Relaxed point defects in Al5AsO10 (Pmn21)

Each is one defect in a periodic cell, named by the atoms that it adds and removes. Nearby atoms may have rearranged, and its site needn't be the most stable one. Unless it was free, the lattice is the bulk crystal's, which may come from another functional.

One O vacancy (Al40As8O79), relaxed in r2SCAN:
127
Lattice="0 8.1137 -8.1358 0 -8.1137 -8.1358 -11.1938 -24.3411 0" pbc="T T T"
Al -5.599 -13.052 -15.242
As 0 0.212 -14.518
Al -8.38 -20.152 -14.202
O -4.242 -9.078 -14.226
O -9.794 -21.246 -14.115
O -6.995 -13.123 -14.102
O -1.384 -5.015 -14.08
Al -8.389 -17.106 -13.133
Al -2.805 -8.992 -13.133
O -8.418 -18.95 -12.93
O -2.73 -2.722 -12.945
O 0 0.989 -12.894
O -8.393 -15.272 -12.766
O -5.592 -15.282 -12.785
O -2.801 -7.159 -12.766
Al -9.782 -22.148 -12.453
Al -7.03 -14.002 -12.467
Al -4.164 -5.889 -12.467
Al -1.443 -5.899 -12.444
O -8.412 -21.166 -11.703
O -5.592 -13.197 -11.653
O -2.803 -4.94 -11.701
O 0 3.055 -11.635
O -8.373 -17.38 -11.32
O -2.82 -9.266 -11.32
O -2.7 -1.164 -11.338
Al -8.409 -19.423 -11.158
Al -2.77 -3.19 -11.18
As -8.414 -24.32 -10.16
O -9.764 -23.35 -10.169
O -9.745 -15.27 -10.191
O -7.012 -15.261 -10.163
O -1.449 -7.157 -10.191
O -4.181 -7.147 -10.163
As -2.78 0.022 -10.16
O -1.43 0.991 -10.169
As -8.368 -16.213 -10.125
Al -5.602 -12.306 -10.143
As -2.826 -8.1 -10.125
Al 0 3.961 -10.123
O -9.794 -27.525 -9.987
O -9.788 -19.299 -9.999
O -6.998 -19.339 -10.034
O -7.012 -11.219 -10.047
O -4.196 -11.225 -10.034
Al 0 -4.275 -10.025
O -1.4 -3.183 -9.987
O -4.182 -3.106 -10.047
Al -5.58 -15.363 -9.057
Al -5.614 -7.249 -9.057
Al 0 0.902 -9.066
O -5.573 -13.518 -8.87
O -5.621 -5.404 -8.87
O 0 2.746 -8.853
O -8.4 -25.285 -8.748
O -8.381 -17.163 -8.715
O -5.593 -17.198 -8.704
O -5.601 -9.084 -8.704
O -2.813 -9.049 -8.715
O 0 -5.543 -8.665
O -2.794 -0.944 -8.748
O 0 -0.95 -8.732
O 0 7.197 -8.713
Al -9.822 -26.539 -8.412
Al -6.948 -18.468 -8.394
Al -4.245 -10.354 -8.394
Al -6.959 -10.344 -8.406
Al -4.235 -2.231 -8.406
Al -1.372 -2.198 -8.412
Al -9.822 -18.417 -8.318
Al -1.371 -10.303 -8.318
O 0 -3.145 -7.657
O -5.584 -19.417 -7.639
O -8.382 -19.267 -7.575
O -5.609 -11.303 -7.639
O -2.812 -11.153 -7.575
O -8.401 -11.131 -7.573
O -2.793 -3.018 -7.573
O 0 4.964 -7.605
O 0 1.153 -7.255
O -5.611 -15.093 -7.245
O -5.583 -6.979 -7.245
Al -5.594 -13.052 -7.106
Al 0 3.206 -7.093
Al 0 -4.782 -7.022
O -9.853 -17.11 -6.218
O -1.341 -8.996 -6.218
O -9.821 -25.295 -6.113
Al -8.404 -20.16 -6.066
O -6.99 -17.201 -6.08
Al -2.79 -12.046 -6.066
O -6.952 -9.078 -6.09
O -4.204 -9.088 -6.08
Al -2.814 -3.924 -6.066
O -1.373 -0.954 -6.113
As 0 -0.017 -6.06
As -5.623 -16.264 -6.04
O -6.991 -13.128 -5.964
O -4.199 -13.123 -5.967
As -5.571 -8.15 -6.04
O -4.203 -5.015 -5.964
O -1.4 -5.018 -5.979
O -9.81 -21.242 -5.944
Al -8.501 -17.099 -5.046
Al -2.692 -8.985 -5.046
O -8.464 -18.95 -4.809
O -2.776 -2.723 -4.794
O 0 0.938 -4.651
O -8.401 -15.272 -4.619
O -5.602 -15.282 -4.649
O -2.792 -7.158 -4.619
Al -9.75 -22.127 -4.308
Al -7.049 -14.01 -4.316
Al -4.145 -5.896 -4.316
Al -1.412 -5.921 -4.317
O -8.391 -21.167 -3.565
O -2.782 -4.939 -3.567
O -5.602 -13.197 -3.517
O 0 2.958 -3.413
O -8.494 -17.391 -3.202
Al -8.424 -19.417 -3.044
Al -2.785 -3.196 -3.023
O -7.02 -15.301 -2.064
O -4.173 -7.187 -2.064
Al -5.592 -12.306 -2.007
O -1.405 -3.071 -1.863
Al 0 0.825 -1.021
